Relaxed structures from a DFT study of randomly placed Cu atoms on Ta sites in Ta2N (P-3m1); 3.0 per 100 lattice sites, or 5% of the Ta sites

They can include metastable forms, forms that only their symmetry keeps from distorting, and reference structures, such as a clean host or a free molecule. Many lattices were held, and may come from another functional. Learned potentials proposed many of the starting structures, and made any amorphous part.

A periodic cell (6 Cu, 66 N and 126 Ta atoms), relaxed in PBEsol with the lattice free:
198
Lattice="6.119 -5.2971 9.6881 9.183 10.609 0.0051 -7.6564 7.9648 9.7037" pbc="T T T"
Ta 0.02 1.758 1.22
Ta 4.664 4.402 1.234
Ta 6.115 7.029 1.191
Ta 7.677 9.704 1.244
Cu 7.666 6.297 3.14
Ta 1.529 0.873 3.604
Ta 4.59 0.917 3.646
Ta 0.004 3.55 3.611
Ta 3.046 3.557 3.608
Ta 1.544 6.206 3.614
Ta 4.658 6.153 3.584
Ta 6.135 8.815 3.619
Ta 9.117 8.797 3.633
Ta 3.086 8.852 3.61
Ta 4.595 11.461 3.611
Ta 7.685 11.513 3.58
Ta 6.111 3.579 3.665
N 1.526 2.652 4.845
N -0.003 5.32 4.848
N 3.075 5.338 4.844
N 4.601 7.943 4.798
N 1.534 7.98 4.841
N 3.049 10.62 4.801
N 6.129 10.591 4.792
N 4.59 13.243 4.84
N 3.056 -0.01 4.855
N -1.541 2.644 4.854
N 4.59 2.663 4.857
N 6.114 5.322 4.897
N 9.19 5.286 4.897
N 10.683 7.939 4.863
N 7.629 7.974 4.9
N 9.16 10.588 4.85
Ta 1.554 9.758 6.05
Ta 1.503 -0.895 6.078
Ta 4.599 -0.894 6.082
Ta -0.008 1.763 6.084
Ta 3.052 1.76 6.075
Ta 6.133 1.763 6.077
Ta -1.541 4.424 6.066
Ta 1.527 4.438 6.077
Ta 4.555 4.413 6.105
Ta 7.645 4.438 6.074
Ta -0.024 7.112 6.061
Ta 3.095 7.131 6.065
Ta 6.093 7.104 6.072
Ta 9.144 7.053 6.081
Ta 12.243 7.061 6.078
Ta 7.578 9.762 6.107
Ta 3.067 12.332 6.07
Ta 6.095 12.312 6.066
Ta 4.603 15.021 6.072
Cu 4.573 9.752 6.569
Ta 3.071 -1.76 8.438
Ta 6.121 -1.769 8.436
Ta 4.602 0.89 8.441
Ta 7.653 0.893 8.442
Ta -3.061 3.531 8.422
Ta 6.115 3.544 8.436
Ta -0.023 3.554 8.443
Ta -1.553 6.199 8.442
Ta 0.037 8.824 8.387
Ta 3.097 14.2 8.43
Ta 1.525 0.9 8.454
Ta 9.179 3.549 8.461
Ta 12.264 3.533 8.472
Ta 3.04 3.556 8.464
Ta -4.568 6.227 8.462
Ta 1.502 6.201 8.453
Ta 4.577 6.211 8.451
Ta 7.66 6.188 8.47
Ta 10.722 6.192 8.455
Ta 13.769 6.18 8.458
Ta -3.019 8.82 8.468
Ta 6.14 8.841 8.482
Ta 3.011 8.858 8.482
Ta 9.19 8.851 8.457
Ta -1.479 11.489 8.474
Ta 1.521 11.53 8.456
Ta 7.641 11.51 8.465
Ta 4.568 11.557 8.484
Ta 0.009 14.122 8.459
N -3.059 5.308 9.646
N 7.678 -2.652 9.696
N 4.594 -2.65 9.684
N 3.066 -0.002 9.679
N 6.122 -0.001 9.691
N 9.202 -0.001 9.704
N 10.722 2.648 9.697
N -1.538 2.686 9.708
N 1.506 2.665 9.689
N 4.59 2.665 9.684
N 7.644 2.66 9.685
N -0.027 5.323 9.687
N 3.045 5.324 9.687
N 6.106 5.307 9.686
N 9.185 5.31 9.696
N 12.251 5.301 9.699
N 10.715 7.948 9.688
N -4.584 7.977 9.667
N -1.518 7.978 9.659
N 1.493 7.977 9.713
N 4.562 7.984 9.691
N 7.656 7.967 9.698
N -3.044 10.601 9.694
N -0.005 10.591 9.656
N 3.039 10.636 9.711
N 6.103 10.622 9.704
N 9.184 10.621 9.692
N -1.53 13.265 9.667
N 1.553 13.289 9.659
N 4.577 13.296 9.727
N 0.02 15.9 9.704
N 3.078 15.931 9.705
N 1.544 18.552 9.723
Ta 4.593 -0.887 10.931
Ta 7.672 -0.897 10.921
Ta -0.016 1.788 10.927
Ta 3.05 1.767 10.907
Ta 6.116 1.769 10.93
Ta 9.169 1.762 10.919
Ta 1.509 4.439 10.91
Ta 4.573 4.43 10.925
Ta 7.637 4.427 10.925
Ta 10.711 4.419 10.909
Ta -1.581 4.484 10.927
Ta -6.051 7.09 10.93
Ta -0.083 7.099 10.916
Ta 3.017 7.1 10.907
Ta 6.098 7.091 10.902
Ta 9.176 7.08 10.933
Ta 12.252 7.064 10.93
Ta -4.55 9.683 10.945
Ta -1.521 9.719 10.904
Ta 4.569 9.746 10.94
Ta 7.649 9.739 10.924
Ta 10.713 9.721 10.921
Ta 1.477 9.782 10.922
Ta 3.004 12.409 10.94
Ta 6.101 12.395 10.936
Ta 1.576 15.009 10.908
Ta 4.642 15.088 10.937
Cu -3.13 7.108 11.405
Cu -0.006 12.272 11.416
Ta 3.06 -1.766 13.303
Ta 1.518 0.841 13.26
Ta 4.585 0.916 13.301
Ta 3.032 3.528 13.26
Ta 0.025 3.557 13.304
Ta 6.104 3.572 13.306
Ta -4.646 6.164 13.344
Ta -1.521 6.207 13.298
Ta 1.568 6.188 13.302
Ta 4.591 6.237 13.262
Ta 7.61 6.227 13.272
Ta 3.056 8.826 13.303
Ta 9.178 8.841 13.304
Ta -0.03 8.862 13.265
Ta 6.155 8.894 13.276
Ta 4.602 11.508 13.311
Ta 7.651 11.524 13.308
Ta 2.985 14.128 13.326
Ta 6.113 14.172 13.312
Ta 1.551 11.508 13.355
N 3.058 5.308 14.425
N 3.061 0.027 14.53
N 1.525 2.642 14.473
N -1.518 2.675 14.54
N 4.561 2.703 14.533
N 0.021 5.321 14.511
N 6.088 5.324 14.542
N 1.52 7.956 14.492
N 4.598 7.977 14.48
N 3.059 10.602 14.545
N 4.581 13.268 14.548
N -3.057 5.312 14.555
N -1.496 7.948 14.577
N 7.641 7.954 14.553
N 0.009 10.609 14.565
N 6.117 10.621 14.563
N 9.182 10.631 14.554
Ta 3.012 1.829 15.744
Ta 4.453 4.519 15.726
Ta 0.031 1.82 15.769
Ta -1.47 4.449 15.754
Ta 0.071 7.042 15.759
Ta 6.052 7.091 15.752
Ta 1.544 9.669 15.767
Ta 4.574 9.679 15.768
Ta 7.666 9.725 15.769
Ta 3.086 12.35 15.824
Ta 6.132 12.377 15.788
Cu 1.543 4.426 16.234
Cu 3.077 7.071 16.231
Ta -0.059 3.55 18.147
Ta 3.036 8.903 18.139
Ta 1.529 6.21 18.206
Ta 7.652 11.491 18.154

A periodic cell (6 Cu, 66 N and 126 Ta atoms), relaxed in PBEsol with the lattice free:
198
Lattice="10.7048 7.954 -0.0074 -4.5999 7.9613 9.6911 7.6488 -7.9665 9.6865" pbc="T T T"
Ta 3.093 1.757 1.236
Ta 4.607 4.402 1.242
Ta 9.176 7.059 1.208
Ta 7.678 4.397 1.268
Ta 3.054 -1.814 3.612
Ta 1.526 0.868 3.596
Ta 4.583 0.856 3.61
Ta 7.638 0.857 3.643
Ta -0.011 3.541 3.605
Ta 3.062 3.521 3.606
Ta 6.138 3.525 3.605
Ta 9.207 3.559 3.632
Ta 4.595 6.181 3.612
Ta 7.636 6.203 3.609
Ta 10.669 6.216 3.558
Ta 9.165 8.848 3.587
N 4.593 -2.685 4.805
N 3.061 -0.029 4.839
N 1.523 2.637 4.833
N 4.589 2.625 4.825
N -0.008 5.314 4.839
N 3.049 5.296 4.831
N 6.125 5.289 4.849
N 12.212 5.306 4.773
N 10.709 7.946 4.841
N 4.576 7.958 4.829
N 7.634 7.966 4.841
N 9.16 10.613 4.831
N 6.114 -0.026 4.858
N 9.215 0.002 4.859
N 7.67 2.639 4.856
N 10.785 2.644 4.855
N 9.191 5.296 4.856
Ta 12.421 1.8 6.031
Ta 4.598 9.75 6.038
Ta 6.047 -3.592 6.063
Ta 4.582 -0.963 6.069
Ta 7.676 -0.932 6.055
Ta 3.045 1.743 6.078
Ta -0.006 1.756 6.078
Ta 6.092 1.759 6.058
Ta 9.26 1.792 6.061
Ta -1.543 4.437 6.068
Ta 1.516 4.404 6.078
Ta 4.587 4.398 6.063
Ta 7.662 4.407 6.085
Ta 10.793 4.422 6.062
Ta 3.049 7.04 6.063
Ta 12.257 7.014 6.061
Ta -0.012 7.079 6.092
Ta 6.106 7.064 6.078
Ta 9.169 7.067 6.07
Ta 7.642 9.732 6.066
Cu 13.753 4.415 6.536
Cu 7.667 0.873 7.958
Cu 3.105 8.878 8.019
Ta 7.654 -4.423 8.447
Ta 6.138 -1.7 8.449
Ta 10.632 0.844 8.445
Ta 16.854 0.843 8.448
Ta 1.53 0.897 8.444
Ta 0 3.549 8.448
Ta 4.561 6.192 8.421
Ta 7.63 6.182 8.433
Ta 10.691 6.178 8.429
Ta 9.138 8.837 8.429
Ta 7.654 11.504 8.403
Ta 12.203 -1.805 8.482
Ta 3.056 -1.727 8.46
Ta 9.138 -1.737 8.456
Ta 4.652 0.885 8.459
Ta 13.725 0.885 8.488
Ta 3.063 3.543 8.451
Ta 6.152 3.496 8.459
Ta 9.123 3.478 8.453
Ta 12.184 3.512 8.451
Ta 15.321 3.564 8.498
Ta -1.536 6.197 8.45
Ta 1.55 6.251 8.458
Ta 0.06 8.838 8.457
Ta 6.017 8.827 8.458
Ta 4.53 11.415 8.464
Ta 6.11 14.114 8.451
N 10.69 7.961 9.648
N 6.106 10.6 9.63
N 6.127 -5.31 9.691
N 9.183 -5.318 9.693
N 10.695 -2.669 9.693
N 13.784 -2.687 9.691
N 4.596 -2.634 9.693
N 7.644 -2.645 9.697
N 3.064 0.013 9.681
N 6.107 -0.003 9.74
N 9.186 -0.032 9.733
N 12.213 -0.007 9.687
N 15.296 -0.015 9.679
N 10.683 2.619 9.685
N 13.741 2.645 9.686
N 1.528 2.661 9.682
N 4.603 2.654 9.69
N 7.634 2.656 9.73
N 0.011 5.318 9.674
N 3.063 5.33 9.693
N 6.109 5.313 9.67
N 9.16 5.277 9.655
N 12.224 5.298 9.676
N 4.61 7.91 9.672
N -4.59 7.956 9.691
N -1.514 7.964 9.687
N 1.53 7.958 9.729
N 7.607 7.968 9.657
N 0.02 10.593 9.7
N 9.144 10.599 9.662
N 3.023 10.655 9.69
N 4.573 13.225 9.677
N 7.625 13.243 9.679
Ta 7.652 -6.199 10.918
Ta 6.116 -3.533 10.928
Ta 9.185 -3.55 10.926
Ta 7.644 -0.87 10.931
Ta 13.769 -0.901 10.913
Ta 9.147 1.742 10.907
Ta 3.062 1.778 10.905
Ta 6.133 1.759 10.931
Ta 12.219 1.751 10.921
Ta 15.29 1.757 10.907
Ta -1.539 4.414 10.895
Ta 1.546 4.438 10.906
Ta 4.603 4.433 10.913
Ta 10.685 4.406 10.899
Ta 13.751 4.41 10.913
Ta 7.639 4.452 10.948
Ta -3.066 7.056 10.912
Ta 3.114 7.144 10.895
Ta 6.116 7.109 10.948
Ta 9.163 7.067 10.873
Ta 12.213 7.074 10.898
Ta 1.612 9.724 10.91
Ta 7.57 9.729 10.9
Ta 10.677 9.725 10.877
Ta 6.083 12.313 10.895
Ta 4.552 -0.898 10.953
Ta 10.736 -0.917 10.953
Ta -0.02 7.053 10.952
Cu 4.498 9.715 11.336
Ta 10.673 6.149 13.242
Ta 9.213 8.787 13.245
Ta 6.092 -1.764 13.302
Ta 9.166 -1.778 13.294
Ta 1.52 0.923 13.255
Ta 4.551 0.894 13.309
Ta 7.619 0.879 13.317
Ta 10.689 0.871 13.284
Ta 13.755 0.881 13.276
Ta -0.036 3.515 13.289
Ta 9.156 3.481 13.258
Ta 12.21 3.544 13.288
Ta 15.271 3.54 13.283
Ta 3.077 3.572 13.272
Ta 6.109 3.551 13.306
Ta 1.54 6.183 13.275
Ta 4.606 6.207 13.3
Ta 7.675 6.201 13.329
Ta 13.723 6.198 13.297
Ta 6.144 8.855 13.284
Ta 7.645 11.505 13.255
N 10.707 7.935 14.391
N 9.185 10.566 14.405
N 4.559 -2.641 14.534
N 3 0.009 14.544
N 9.165 -0.01 14.529
N 10.688 2.648 14.52
N 1.507 2.663 14.482
N 4.561 2.657 14.543
N 7.632 2.666 14.545
N 13.754 2.66 14.513
N 3.033 5.286 14.548
N 6.115 5.324 14.544
N 9.18 5.271 14.479
N 12.189 5.327 14.537
N 7.69 7.995 14.518
N 6.087 -0.003 14.552
Ta 12.071 7.147 15.724
Ta 4.54 -0.87 15.774
Ta 2.967 1.784 15.762
Ta 6.086 1.781 15.768
Ta 9.14 1.776 15.754
Ta 4.582 4.419 15.78
Ta 10.65 4.448 15.761
Ta 13.731 4.446 15.757
Ta 7.659 4.475 15.756
Ta 6.204 7.119 15.759
Cu 9.159 7.042 16.23
Cu 10.675 9.725 16.222
Ta 4.602 0.876 18.142
Ta 9.167 3.504 18.11
Ta 10.722 6.157 18.146
Ta 6.105 3.522 18.152

A periodic cell (6 Cu, 66 N and 126 Ta atoms), relaxed in PBEsol with the lattice free:
198
Lattice="-6.1105 5.2941 9.6988 -10.7144 -7.9508 -4.857 3.062 -10.5982 9.7081" pbc="T T T"
N -10.69 -7.931 -4.776
Ta -10.558 -9.796 -1.211
Ta -12.214 -7.073 -1.229
Ta -9.137 -7.126 -1.221
Ta -7.64 -4.421 -1.239
Ta -4.613 -4.414 -1.233
N -10.695 -7.982 -0.006
N -12.254 -5.302 0.008
N -9.171 -5.313 0.01
N -6.126 -5.327 -0.008
N -4.573 -2.631 -0.013
N -9.2 -10.603 0.126
N -7.659 -7.928 0.064
Ta -7.683 -11.48 1.228
Ta -6.161 -8.854 1.239
Ta -10.724 -6.192 1.231
Ta -4.598 -6.191 1.244
Ta -9.186 -3.528 1.243
Ta -6.116 -3.54 1.226
Ta -3.069 -3.518 1.239
Ta -1.554 -0.847 1.246
Ta -9.173 -8.818 1.274
Ta -7.65 -6.14 1.28
Ta -4.626 -0.895 1.273
Ta -7.706 -15.055 3.636
Ta -9.177 -12.4 3.63
Ta -6.084 -12.363 3.584
Ta -10.702 -9.742 3.615
Ta -7.65 -9.738 3.633
Ta -4.589 -9.717 3.629
Ta -12.218 -7.074 3.612
Ta -9.176 -7.063 3.625
Ta -6.118 -7.066 3.616
Ta -3.056 -7.065 3.605
Ta -13.771 -4.413 3.597
Ta -10.71 -4.417 3.607
Ta -7.645 -4.403 3.62
Ta -4.562 -4.412 3.616
Ta -1.453 -4.426 3.627
Ta -9.159 -1.762 3.617
Ta -6.104 -1.801 3.593
Ta -3.014 -1.766 3.617
Ta -4.593 0.884 3.619
N -7.62 -13.251 4.794
N -1.525 -7.939 4.828
N -12.228 -5.301 4.843
N -6.114 -5.299 4.846
N -3.04 -5.296 4.844
N -1.485 -2.651 4.847
N -13.78 -2.64 4.834
N -10.694 -2.641 4.837
N -9.155 0.014 4.843
N -6.106 -0.001 4.809
N -6.146 -15.898 4.87
N -4.611 -13.258 4.87
N -9.185 -10.622 4.857
N -6.133 -10.623 4.865
N -3.057 -10.601 4.854
N -10.708 -7.964 4.854
N -7.644 -7.96 4.852
N -4.587 -7.941 4.853
N -9.182 -5.296 4.86
N -0.003 -5.312 4.902
N -7.635 -2.628 4.868
N -4.579 -2.629 4.853
N -3.049 0.002 4.852
Ta -13.759 -6.184 6.019
Ta -7.719 -16.738 6.088
Ta -6.182 -14.133 6.094
Ta -10.696 -11.592 6.06
Ta -7.687 -11.543 6.096
Ta -4.591 -11.486 6.093
Ta -1.522 -11.477 6.103
Ta -6.108 -8.85 6.091
Ta -12.276 -8.843 6.068
Ta -9.158 -8.833 6.076
Ta -3.071 -8.833 6.093
Ta -0.025 -8.812 6.052
Ta -10.706 -6.187 6.116
Ta -7.644 -6.183 6.087
Ta -4.589 -6.175 6.093
Ta -1.569 -6.202 6.115
Ta 1.543 -6.17 6.079
Ta -0.008 -3.577 6.132
Ta -15.291 -3.536 6.123
Ta -12.196 -3.508 6.068
Ta -9.154 -3.521 6.087
Ta -6.106 -3.527 6.094
Ta -3.054 -3.522 6.074
Ta -13.783 -0.895 6.099
Ta -10.688 -0.862 6.088
Ta -1.513 -0.892 6.095
Ta -7.595 -0.831 6.08
Ta -4.608 -0.836 6.085
Ta -3.118 1.783 6.085
Cu -9.118 -14.148 6.536
Cu -6.107 1.804 6.588
Cu -10.732 -9.748 7.974
Cu 1.481 -9.697 8.019
Cu -13.721 -4.457 8.03
Ta -10.705 -15.008 8.442
Ta -1.566 -4.416 8.438
Ta -6.126 -1.764 8.447
Ta -7.607 -15.037 8.503
Ta -6.121 -12.372 8.456
Ta -3.054 -12.366 8.465
Ta -12.208 -12.306 8.465
Ta -9.197 -12.288 8.485
Ta 0.037 -12.311 8.463
Ta -13.714 -9.667 8.472
Ta -7.701 -9.722 8.466
Ta -4.582 -9.727 8.466
Ta -1.458 -9.727 8.47
Ta -12.252 -7.095 8.5
Ta -9.235 -7.122 8.472
Ta -6.125 -7.083 8.46
Ta -3.046 -7.078 8.479
Ta 0.066 -7.109 8.476
Ta -10.788 -4.448 8.464
Ta -7.677 -4.435 8.464
Ta -4.6 -4.424 8.459
Ta -12.27 -1.82 8.468
Ta -9.201 -1.786 8.46
Ta -3.049 -1.779 8.47
Ta -7.683 0.87 8.48
Ta -4.556 0.882 8.488
Ta -6.133 3.639 8.5
N -0.031 -5.318 9.626
N -10.719 -13.25 9.712
N -7.662 -13.241 9.704
N -4.589 -13.245 9.707
N -12.249 -10.597 9.727
N -6.126 -10.597 9.694
N -3.034 -10.592 9.689
N -13.752 -7.95 9.742
N -7.663 -7.964 9.701
N -4.594 -7.96 9.703
N -1.494 -7.956 9.698
N -10.736 -7.943 9.724
N 1.532 -7.949 9.708
N -12.272 -5.325 9.721
N -9.207 -5.312 9.673
N -6.128 -5.313 9.699
N -3.053 -5.319 9.712
N -10.73 -2.669 9.705
N -7.659 -2.656 9.695
N -4.594 -2.662 9.689
N -1.515 -2.672 9.709
N -9.186 -0.007 9.708
N -6.12 0.006 9.698
N -3.057 -0.006 9.698
N -7.647 2.666 9.7
N -4.609 2.673 9.688
N -9.161 -10.609 9.758
N -0.018 -10.598 9.766
Ta -9.193 -14.127 10.949
Ta -10.704 -11.473 10.933
Ta -4.582 -11.478 10.945
Ta -9.207 -8.846 10.933
Ta -6.129 -8.835 10.938
Ta -3.042 -8.83 10.928
Ta 0.061 -8.795 10.932
Ta -7.669 -6.188 10.927
Ta -4.579 -6.192 10.94
Ta -1.466 -6.202 10.934
Ta -6.127 -3.553 10.937
Ta -3.057 -3.558 10.949
Ta -9.192 -3.545 10.935
Ta -7.646 -0.888 10.95
Ta -4.609 -0.929 10.92
Ta -6.143 1.801 10.93
Ta -7.613 -11.502 10.973
Ta -12.194 -8.846 10.961
Ta -10.694 -6.167 10.974
Cu -4.585 0.866 12.849
Ta -12.296 -12.354 13.328
Ta -9.186 -12.364 13.315
Ta -10.709 -9.732 13.337
Ta -7.633 -9.717 13.319
Ta -4.555 -9.7 13.319
Ta -9.166 -7.084 13.326
Ta -3.053 -7.07 13.32
Ta -6.139 -7.048 13.29
Ta -7.636 -4.415 13.308
Ta -4.568 -4.412 13.307
Ta -6.066 -1.725 13.322
N -4.584 -7.946 14.503
N -1.515 -7.939 14.521
N -3.041 -5.292 14.536
N -4.559 -2.642 14.536
N -9.17 -10.605 14.567
N -7.623 -7.96 14.572
N -6.097 -5.305 14.55
Ta -9.177 -8.832 15.794
Ta -6.052 -8.826 15.795
Ta -4.558 -6.259 15.766
Ta -1.554 -6.223 15.791
Ta -3.051 -3.526 15.81
